Relaxed surfaces of RhPb15S32 (I4)

Miller indices refer to the conventional cell with roughly a = 12.2 Å, c = 15.4 Å. A slab's termination, or an adsorbate's site, needn't be the most stable one. Unless it was free, the lattice is the bulk crystal's, which may come from another functional.

A (112) slab (30 Pb, 2 Rh and 64 S atoms, net moment 0.2 μB), relaxed in r2SCAN with the first 47 atoms held:
96
Lattice="11.5612 0 0 0 17.3287 0 0 0 24.4705" pbc="T T F"
S 7.494 6.564 9.99
S 1.738 6.505 10.098
S 1.766 15.189 10.106
S 7.505 15.164 10.175
S 2.472 1.116 10.714
Pb 11.064 8.632 10.686
S 8.297 9.693 10.699
S 8.31 11.772 10.742
S 8.259 1.159 10.841
S 2.551 3.188 10.799
Pb 5.433 4.312 10.818
Pb 11.174 4.332 10.814
S 2.403 9.814 10.773
S 2.529 11.878 10.796
Pb 5.385 13.017 10.776
Pb 11.174 12.996 10.814
Pb 11.315 0.032 10.908
S 8.336 3.237 10.862
Pb 5.155 0 11.084
Pb 4.977 8.664 11.286
S 9.037 6.527 11.384
S 3.241 6.396 11.514
S 3.326 15.072 11.469
S 9.086 15.092 11.524
S 4.999 2.256 12.947
S 10.873 2.138 13.006
S 4.964 10.933 13.036
S 10.727 10.901 12.974
S 11.477 5.427 13.636
Pb 2.851 13.164 13.644
S 5.759 14.141 13.633
S 0.038 14.221 13.648
Pb 2.899 4.164 13.686
Pb 8.616 4.332 13.71
S 5.765 5.451 13.655
S 11.507 7.505 13.711
Pb 8.671 8.696 13.679
Pb 8.616 12.996 13.71
S 5.854 16.213 13.702
S 0.082 16.3 13.655
Pb 8.64 17.297 13.652
S 5.803 7.515 13.777
Pb 2.629 8.664 13.944
S 6.544 2.14 14.327
S 0.885 2.1 14.364
S 0.699 10.829 14.377
S 6.555 10.823 14.353
S 9.977 10.765 7.377
S 9.86 2.145 7.537
S 4.135 2.229 7.504
S 4.172 10.787 7.491
Pb 2.41 0.092 8.049
S 5.033 7.618 8.022
Pb 8.251 12.733 8.036
Pb 2.368 4.344 8.129
Pb 8.236 4.362 8.069
S 10.765 5.469 8.137
S 4.968 5.556 8.087
S 10.708 7.525 8.116
Pb 2.268 8.748 8.132
Pb 2.327 12.957 8.128
S 4.835 14.12 8.096
S 10.692 14.119 8.141
Pb 8.061 0.001 8.249
S 4.897 16.185 8.243
S 10.639 16.179 8.181
S 5.839 10.728 8.723
S 11.507 10.804 8.744
S 11.498 2.186 8.8
S 5.7 2.143 8.86
Rh 6.7 8.647 9.307
Rh 1.628 0.013 15.04
S 2.448 15.254 15.646
S 8.32 6.521 15.747
S 8.402 15.233 15.738
S 2.539 6.466 15.774
S 9.155 1.153 16.314
Pb 0.144 4.344 16.326
Pb 5.909 4.341 16.328
Pb 0.194 13.103 16.332
Pb 5.891 13.073 16.312
Pb 5.85 17.257 16.284
S 3.268 1.025 16.377
S 3.325 3.101 16.387
S 9.171 3.22 16.425
Pb 5.913 8.619 16.424
S 9.111 9.834 16.379
S 9.188 11.904 16.417
Pb 0.016 8.617 16.457
S 3.379 9.833 16.459
S 3.401 11.906 16.46
S 4.188 6.46 17.038
S 9.943 6.456 17.044
S 4.054 15.201 16.97
S 9.991 15.171 17.075
Pb 11.517 0.137 17.171

A (112) slab (30 Pb, 2 Rh and 64 S atoms, net moment 1.9 μB), relaxed in r2SCAN with the first 28 atoms held:
96
Lattice="11.5612 0 0 0 17.3287 0 0 0 25.8831" pbc="T T F"
S 1.001 15.229 11.412
S 6.834 6.524 11.528
S 6.806 15.17 11.521
S 1.012 6.499 11.598
S 1.804 1.028 12.122
S 7.539 9.78 12.136
Pb 4.571 17.297 12.108
S 7.471 1.15 12.196
S 1.817 3.107 12.164
S 7.596 3.214 12.219
Pb 4.681 4.332 12.237
Pb 10.453 4.353 12.198
S 7.619 11.852 12.222
Pb 4.681 12.996 12.237
Pb 10.501 12.976 12.241
Pb 4.822 8.696 12.33
S 1.765 9.824 12.264
S 1.843 11.902 12.284
Pb 10.223 8.664 12.507
Pb 10.045 0 12.709
S 2.543 15.191 12.806
S 2.593 6.427 12.947
S 8.394 6.408 12.891
S 8.309 15.06 12.937
S 4.234 2.237 14.396
S 4.379 10.802 14.428
S 10.067 10.921 14.369
S 10.032 2.268 14.459
S 7.306 15.153 7.317
S 3.428 2.154 8.848
S 9.277 10.885 8.843
S 9.325 2.097 8.864
S 3.368 10.774 8.978
Pb 6.989 17.004 9.033
Pb 7.397 13.355 9.149
Pb 1.713 4.134 9.495
Pb 7.496 8.856 9.471
Pb 1.724 12.961 9.53
S 4.194 16.167 9.543
S 10.192 16.264 9.453
Pb 7.431 4.185 9.573
S 4.173 5.469 9.592
S 9.91 5.454 9.559
S 4.12 7.523 9.64
S 4.286 14.109 9.583
S 10.164 14.244 9.557
S 9.958 7.52 9.701
Pb 1.532 8.691 9.69
S 10.912 2.031 10.124
S 4.928 2.177 10.234
S 4.966 10.846 10.281
S 10.752 10.843 10.278
Rh 0.253 17.309 10.671
Pb 7.889 4.378 15.118
Pb 7.96 12.683 15.066
Pb 2.276 0.093 15.175
Pb 2.254 8.594 15.221
Pb 2.173 4.382 15.251
S 5.033 5.548 15.335
S 10.764 5.493 15.334
S 5.061 7.624 15.297
S 10.857 7.564 15.346
Pb 2.316 13.038 15.283
S 4.983 14.191 15.342
S 10.836 14.125 15.36
S 4.961 16.258 15.375
S 10.817 16.194 15.453
Pb 7.839 17.117 15.576
S 5.769 2.23 15.806
S 5.9 10.767 15.845
S 11.53 10.851 15.833
S 11.538 2.178 15.879
Rh 6.624 8.696 16.605
S 7.472 6.614 17.217
S 1.908 6.595 17.296
S 1.964 15.221 17.352
S 2.511 1.211 17.835
S 2.533 9.857 17.832
S 8.414 11.809 17.811
Pb 11.226 12.851 17.79
S 7.45 15.371 17.766
Pb 11.241 0.213 17.874
S 2.581 3.284 17.902
S 8.399 3.292 17.869
Pb 5.211 4.383 17.912
Pb 10.866 4.514 17.937
Pb 10.824 8.645 17.856
S 8.246 9.741 17.925
S 2.544 11.931 17.904
Pb 5.595 13.374 17.947
S 8.482 1.221 17.975
Pb 5.342 17.212 18.067
S 3.489 6.541 18.645
S 9.034 6.61 18.59
Pb 4.924 8.892 18.724
S 3.52 15.197 18.728

A (001) slab (30 Pb, 2 Rh and 64 S atoms, net moment 1.7 μB), relaxed in r2SCAN with the first 41 atoms held:
96
Lattice="12.2532 0 0 0 12.2532 0 0 0 29.7056" pbc="T T F"
Pb 0 0 11.667
S 8.454 0.746 12.92
S 5.386 2.359 12.908
S 6.933 3.742 12.896
S 0.746 3.799 12.92
S 3.742 5.32 12.896
S 9.894 5.386 12.908
S 2.359 6.867 12.908
S 8.511 6.933 12.896
S 5.32 8.511 12.896
S 11.508 8.454 12.92
S 6.867 9.894 12.908
S 3.799 11.508 12.92
S 2.417 0.791 12.987
S 11.462 2.417 12.987
S 0.791 9.836 12.987
S 9.836 11.462 12.987
Pb 3.159 3.205 14.841
Pb 9.049 3.159 14.841
Pb 9.094 9.049 14.841
Pb 3.205 9.094 14.841
Pb 6.127 0 14.864
Pb 0 6.127 14.864
Pb 0 0 15.213
S 6.812 2.418 16.706
S 5.369 3.914 16.683
S 2.418 5.441 16.706
S 8.339 5.369 16.683
Rh 6.127 6.127 16.667
S 9.835 6.812 16.706
S 3.914 6.884 16.683
S 6.884 8.339 16.683
S 5.441 9.835 16.706
S 3.871 0.707 16.779
S 9.903 0.711 16.815
S 0.711 2.351 16.815
S 11.546 3.871 16.779
S 0.707 8.382 16.779
S 11.542 9.903 16.815
S 2.351 11.542 16.815
S 8.382 11.546 16.779
Pb 6.127 0 7.619
Pb 0 6.127 7.619
Pb 6.127 6.127 7.736
Rh 0 0 8.929
S 10.061 0.781 8.899
S 0.781 2.193 8.899
S 11.472 10.061 8.899
S 2.193 11.472 8.899
S 3.725 0.599 9.1
S 11.654 3.725 9.1
S 0.599 8.528 9.1
S 8.528 11.654 9.1
S 6.775 2.246 9.174
S 5.428 3.821 9.212
S 8.432 5.428 9.212
S 2.246 5.478 9.174
S 3.821 6.825 9.212
S 10.007 6.775 9.174
S 6.825 8.432 9.212
S 5.478 10.007 9.174
Pb 9.19 3.021 10.816
Pb 3.021 3.064 10.816
Pb 3.064 9.232 10.816
Pb 9.232 9.19 10.816
Pb 6.127 0 11.203
Pb 0 6.127 11.203
Pb 6.127 6.127 11.461
Pb 3.098 3.082 18.504
Pb 9.171 3.098 18.504
Pb 3.082 9.156 18.504
Pb 9.156 9.171 18.504
Pb 0 0 18.927
Pb 6.127 0 18.85
Pb 0 6.127 18.85
Pb 6.127 6.127 19.386
S 2.397 0.789 20.534
S 11.464 2.397 20.534
S 0.789 9.856 20.534
S 9.856 11.464 20.534
S 8.534 0.809 20.565
S 5.307 2.351 20.608
S 0.809 3.719 20.565
S 9.902 5.307 20.608
S 2.351 6.947 20.608
S 11.445 8.534 20.565
S 6.947 9.902 20.608
S 3.719 11.445 20.565
S 6.936 3.636 20.653
S 3.636 5.317 20.653
S 8.617 6.936 20.653
S 5.317 8.617 20.653
Pb 3.007 2.99 22.141
Pb 9.264 3.007 22.141
Pb 2.99 9.246 22.141
Pb 9.246 9.264 22.141

A (103) slab (45 Pb, 3 Rh and 96 S atoms, net moment 2 μB), relaxed in r2SCAN with the first 67 atoms held:
144
Lattice="12.2532 0 0 6.1266 19.91 0 0 0 29.3972" pbc="T T F"
Pb 3.071 7.194 11.639
Pb 9.227 7.235 11.622
Pb 6.127 17.192 11.646
S 5.441 1.414 11.921
S 14.581 11.477 11.921
S 11.542 1.518 11.995
S 8.544 11.545 11.964
S 6.884 0.023 12.474
S 0.707 0.1 12.546
S 9.926 10.101 12.494
S 3.71 10.084 12.572
Pb 9.286 14.486 12.748
Pb 15.175 14.444 12.766
Pb 6.127 4.423 12.858
S 10.041 18.591 13.034
S 12.994 8.606 13.103
S 15.962 18.533 13.083
Pb 12.253 4.547 13.156
S 6.918 8.583 13.197
Rh 12.253 17.885 13.31
S 11.447 7.325 13.624
S 14.465 17.192 13.616
S 8.544 17.267 13.61
S 5.381 7.282 13.668
Pb 3.026 1.565 13.984
Pb 9.182 1.607 13.966
Pb 12.253 11.536 14.002
S 2.385 5.868 14.23
S 11.495 15.849 14.175
S 8.486 5.812 14.266
Pb 6.127 11.67 14.324
S 5.419 15.845 14.281
S 3.767 4.445 14.836
S 12.939 14.476 14.773
S 9.869 4.379 14.85
S 6.838 14.456 14.899
Pb 2.967 8.569 15.212
Pb 9.331 8.611 15.195
Pb 6.127 18.678 15.214
S 13.06 2.923 15.457
S 6.872 2.984 15.457
S 9.997 12.925 15.497
S 16.029 12.942 15.529
Pb 12.253 18.905 15.761
S 5.335 1.734 16.05
S 11.512 1.651 16
S 14.509 11.619 16.041
S 8.477 11.63 16.076
Pb 15.354 15.834 16.333
Pb 6.127 5.88 16.357
Pb 9.198 15.792 16.35
S 2.328 0.166 16.631
S 11.568 10.012 16.632
S 8.544 0.233 16.675
S 5.416 10.116 16.706
S 13.011 8.622 17.185
S 16.052 18.699 17.205
S 6.834 8.699 17.257
S 9.836 18.682 17.283
Pb 2.922 3.132 17.476
Pb 9.286 3.174 17.459
Pb 12.253 13.022 17.569
S 10.041 7.279 17.744
S 3.709 7.221 17.794
S 6.867 17.205 17.814
Pb 6.127 13.146 17.867
S 13.044 17.182 17.908
S 5.45 12.789 7.468
S 6.85 11.323 7.865
Pb 6.041 15.85 8.348
S 6.878 0.188 8.519
S 3.927 9.912 8.48
S 9.81 9.946 8.574
S 0.777 0.215 8.651
Rh 6.149 9.22 8.651
Pb 12.174 16.126 8.764
S 11.42 18.793 8.781
S 8.327 8.577 8.943
S 14.692 8.641 9.06
S 17.763 18.683 9.137
Pb 15.553 12.607 9.204
Pb 9.025 12.486 9.343
S 14.715 17.205 9.258
S 5.433 7.207 9.474
Pb 6.2 2.811 9.582
S 8.397 17.098 9.622
Pb 12.336 2.925 9.738
S 11.552 7.189 9.822
S 16.022 15.79 10.02
S 6.832 5.912 10.172
S 9.805 15.712 10.214
Pb 12.321 9.74 10.388
Pb 9.194 19.712 10.373
Pb 15.136 19.706 10.391
S 12.948 5.842 10.528
S 6.803 14.24 10.612
S 3.893 4.256 10.822
S 13.018 14.349 10.84
S 9.928 4.282 10.894
Pb 6.088 10.277 11.116
S 5.202 13.083 11.23
S 2.363 2.996 11.438
S 8.382 3.002 11.402
S 11.497 13.069 11.431
Rh 12.242 6.681 18.205
S 5.333 15.885 18.32
S 2.198 5.93 18.412
S 8.567 5.967 18.417
Pb 15.241 10.154 18.527
S 11.503 15.923 18.491
Pb 9.245 10.046 18.561
Pb 12.278 0.49 18.681
S 11.483 4.6 18.906
S 8.537 14.365 18.974
Pb 6.174 0.57 19.14
S 5.369 4.644 19.115
S 14.493 14.416 19.148
S 12.948 3.276 19.538
S 9.926 12.94 19.59
S 15.828 12.932 19.732
Pb 15.217 17.665 19.835
S 6.802 3.349 19.873
Pb 9.209 17.685 19.869
Pb 5.929 7.626 19.964
S 3.644 1.704 20.087
S 10.008 1.676 20.115
S 13.033 11.332 20.246
S 6.899 11.62 20.293
S 2.2 0.304 20.609
S 8.538 0.34 20.713
S 11.461 10.067 20.71
S 5.319 10.353 20.704
Pb 3.103 4.617 20.818
Pb 9.261 4.585 20.806
Pb 12.267 7.4 20.825
Pb 12.311 14.774 20.845
S 8.407 8.76 21.226
S 14.842 8.766 21.211
S 11.481 18.694 21.241
S 12.991 17.323 21.621
S 3.829 7.267 21.924
Pb 9.103 11.352 21.899
S 9.643 7.274 21.96
Pb 15.29 11.363 22

A (211) slab (45 Pb, 3 Rh and 96 S atoms, net moment 2.7 μB), relaxed in r2SCAN with the first 48 atoms held:
144
Lattice="11.5612 0 0 3.6425 19.2675 0 0 0 28.8737" pbc="T T F"
Pb 6.542 0.651 12.369
Pb 0.697 0.705 12.53
Pb 2.304 10.122 12.639
Pb 8.465 10.294 12.588
S 10.527 16.949 12.681
S 5.381 4.908 12.846
S 3.003 7.282 12.819
S 4.746 16.948 12.8
S 11.137 5.032 12.85
S 8.792 7.364 12.876
S 12.944 14.564 12.907
S 7.181 14.522 12.963
S 6.884 3.594 13.386
S 1.118 3.77 13.444
S 3.558 1.263 13.475
S 9.407 1.257 13.504
S 11.182 10.955 13.469
S 2.917 13.279 13.473
S 8.772 13.297 13.458
S 5.408 10.861 13.565
Pb 5.789 7.815 13.765
Pb 13.391 17.435 13.807
Pb 7.602 17.479 13.808
Rh 10.377 6.595 14.415
Pb 3.145 5.34 15.01
Pb 10.833 14.848 15.11
Pb 5.068 14.983 15.229
Pb 8.619 4.818 15.309
S 3.588 2.131 15.364
S 9.445 2.076 15.403
S 8.022 9.367 15.412
S 5.486 11.777 15.43
S 11.261 11.81 15.358
S 3.983 19.054 15.447
S 2.148 9.473 15.492
S 9.722 18.98 15.456
S 11.94 5.805 15.964
S 9.595 8.137 15.99
S 3.693 8.188 16.008
S 11.303 17.743 15.998
S 5.543 17.784 15.956
S 6.045 5.793 16.105
S 7.976 15.432 16.097
S 13.816 15.455 16.175
Pb 0.752 2.695 16.414
Pb 2.582 12.299 16.37
Pb 8.323 12.311 16.387
Pb 6.271 2.444 16.504
S 13.62 17.602 7.334
S 5.801 7.888 7.454
S 11.352 7.929 7.5
S 7.412 17.578 7.618
Pb 9.261 0.861 7.687
Pb 3.632 1.022 7.696
S 2.091 5.423 7.725
Pb 5.277 10.491 7.737
Pb 10.999 10.593 7.708
S 9.67 15.44 7.735
S 7.96 5.454 7.768
S 4.026 15.101 7.753
S 7.934 11.271 8.34
S 11.125 14.16 8.283
S 0.362 1.591 8.415
S 6.214 1.594 8.438
S 3.619 4.245 8.388
S 9.449 4.194 8.404
S 13.656 11.315 8.379
S 5.344 13.713 8.432
Pb 8.362 8.097 8.611
Pb 2.32 8.264 8.648
Pb 4.649 17.78 8.624
Pb 13.289 15.842 9.33
Rh 8.895 16.863 9.323
Pb 5.682 5.973 9.488
Pb 11.514 5.829 9.568
Pb 7.232 14.897 10.079
S 6.167 2.65 10.197
S 11.948 2.625 10.203
S 8.026 12.151 10.19
S 13.68 12.222 10.238
S 8.738 0.343 10.338
S 2.994 0.424 10.331
S 4.753 9.928 10.379
S 10.63 10.056 10.389
S 10.516 16.127 10.789
S 6.299 8.684 10.945
S 12.091 8.697 10.898
S 8.147 18.395 10.892
S 2.915 6.394 10.963
S 4.694 15.968 10.993
S 13.886 18.371 10.966
Pb 8.995 3.373 11.11
S 8.73 6.39 11.069
Pb 3.273 3.441 11.173
Pb 11.031 13.033 11.232
Pb 4.775 12.75 11.345
Pb 5.789 9.645 17.725
Pb 11.62 9.665 17.667
Pb 9.714 0.004 17.762
S 11.906 6.717 17.803
Pb 7.413 19.134 17.793
S 2.745 4.315 17.924
S 10.425 13.939 17.912
S 6.168 6.681 17.952
S 4.541 14.01 18.028
S 8.08 16.34 17.957
S 13.84 16.358 18.022
S 8.482 4.289 18.052
S 10.038 3.021 18.481
S 4.273 3.084 18.552
S 8.651 10.397 18.586
S 11.92 12.717 18.617
S 6.079 12.759 18.609
S 6.851 0.702 18.726
S 1 0.883 18.657
S 2.948 10.442 18.678
Pb 10.836 16.574 19.315
Pb 9.085 7.045 19.425
Pb 3.305 7.264 19.357
Rh 3.8 15.588 19.518
Pb 12.299 4.991 20.268
Pb 6.107 4.969 20.352
S 11.177 8.85 20.425
S 8.552 11.422 20.381
S 6.838 1.755 20.506
S 1.089 1.865 20.467
S 5.438 8.847 20.511
S 2.918 11.343 20.543
Pb 7.909 14.866 20.455
S 13.168 18.356 20.49
S 7.088 18.665 20.541
S 14.8 17.252 20.942
Pb 9.547 2.537 21.135
S 12.722 7.706 21.134
S 8.647 17.453 21.116
Pb 3.81 2.173 21.161
S 6.914 7.602 21.212
Pb 5.565 11.959 21.196
Pb 11.047 12.085 21.161
Pb 13.869 14.094 21.192
S 3.614 5.323 21.302
S 9.656 5.208 21.401
S 10.536 14.765 21.409
S 4.951 14.667 21.464
